Relaxed point defects in Ti3Si (P63/mmc)

Each is one defect in a periodic cell, named by the atoms that it adds and removes. Nearby atoms may have rearranged, and its site needn't be the most stable one. Unless it was free, the lattice is the bulk crystal's, which may come from another functional.

Ir in place of one Ti atom (IrSi12Ti35), relaxed in r2SCAN:
48
Lattice="8.4436 4.8749 0 -8.4436 4.8749 0 28.1454 0 9.0051" pbc="T T T"
Ti 4.199 0.949 1.124
Si -0.014 3.208 1.132
Si 5.649 3.208 1.123
Ti 8.495 3.2 1.12
Ir 2.821 3.27 1.128
Ti -1.311 5.688 1.131
Ti 1.457 5.709 1.136
Ti 4.184 5.708 1.119
Ti 6.952 5.688 1.123
Ti 9.885 5.827 1.132
Ti 5.589 8.075 1.135
Si 2.82 8.196 1.127
Ti 4.228 3.987 3.324
Ti 9.856 8.858 3.332
Si 8.48 1.615 3.367
Ti 11.269 1.761 3.384
Ti 6.975 4.019 3.367
Ti 15.556 4.027 3.381
Ti 9.893 4.088 3.388
Ti 12.625 4.099 3.387
Si 5.601 6.49 3.359
Ti 8.393 6.518 3.414
Si 11.265 6.51 3.403
Ti 14.125 6.516 3.421
Ti 18.355 0.829 5.648
Ti 14.069 3.194 5.641
Ti 19.717 3.194 5.62
Si 16.893 3.252 5.629
Si 22.514 3.261 5.617
Ti 12.632 5.694 5.647
Ti 15.54 5.702 5.629
Ti 18.247 5.701 5.63
Ti 21.154 5.696 5.614
Ti 23.873 5.704 5.612
Ti 16.892 8.067 5.629
Si 19.714 8.135 5.644
Ti 19.66 6.515 7.839
Ti 25.391 6.519 7.846
Si 25.305 1.615 7.892
Ti 22.516 1.762 7.875
Ti 18.226 4.026 7.879
Ti 26.808 4.019 7.892
Ti 29.557 3.985 7.941
Ti 21.16 4.101 7.874
Ti 23.892 4.087 7.872
Si 22.521 6.511 7.859
Si 28.184 6.489 7.902
Ti 23.928 8.859 7.924

Ir in place of one Si atom (IrSi11Ti36), relaxed in r2SCAN:
48
Lattice="8.4436 4.8749 0 -8.4436 4.8749 0 28.1454 0 9.0051" pbc="T T T"
Ti 4.172 0.835 1.129
Ti 2.853 3.204 1.128
Ti 8.437 3.194 1.127
Ir 0.043 3.269 1.128
Si 5.638 3.252 1.133
Ti -1.343 5.699 1.128
Ti 1.389 5.746 1.124
Ti 4.282 5.725 1.127
Ti 6.994 5.711 1.129
Ti 9.895 5.733 1.127
Si 2.822 8.132 1.122
Ti 5.636 8.077 1.128
Si 8.448 1.623 3.371
Ti 11.27 1.674 3.376
Ti 4.268 4.047 3.388
Ti 6.994 4.042 3.389
Ti 9.899 4.035 3.369
Ti 12.625 4.037 3.378
Ti 15.514 4.032 3.434
Si 5.638 6.505 3.376
Ti 8.432 6.547 3.432
Si 11.259 6.505 3.373
Ti 14.076 6.554 3.381
Ti 9.793 8.904 3.411
Ti 18.348 0.845 5.63
Ti 14.077 3.2 5.636
Ti 19.714 3.202 5.634
Si 22.52 3.252 5.63
Ti 12.629 5.722 5.624
Ti 15.529 5.724 5.633
Ti 18.253 5.715 5.625
Ti 21.165 5.712 5.629
Ti 23.881 5.712 5.64
Ti 16.888 8.075 5.621
Si 19.705 8.128 5.608
Si 16.891 3.252 5.652
Ti 26.775 4.032 7.827
Ti 29.497 4.035 7.845
Ti 19.695 6.55 7.83
Si 25.341 1.63 7.885
Ti 22.525 1.675 7.87
Ti 18.256 4.039 7.88
Ti 21.156 4.037 7.879
Ti 23.886 4.037 7.872
Si 22.518 6.505 7.89
Si 28.15 6.499 7.886
Ti 25.332 6.555 7.892
Ti 23.975 8.924 7.885
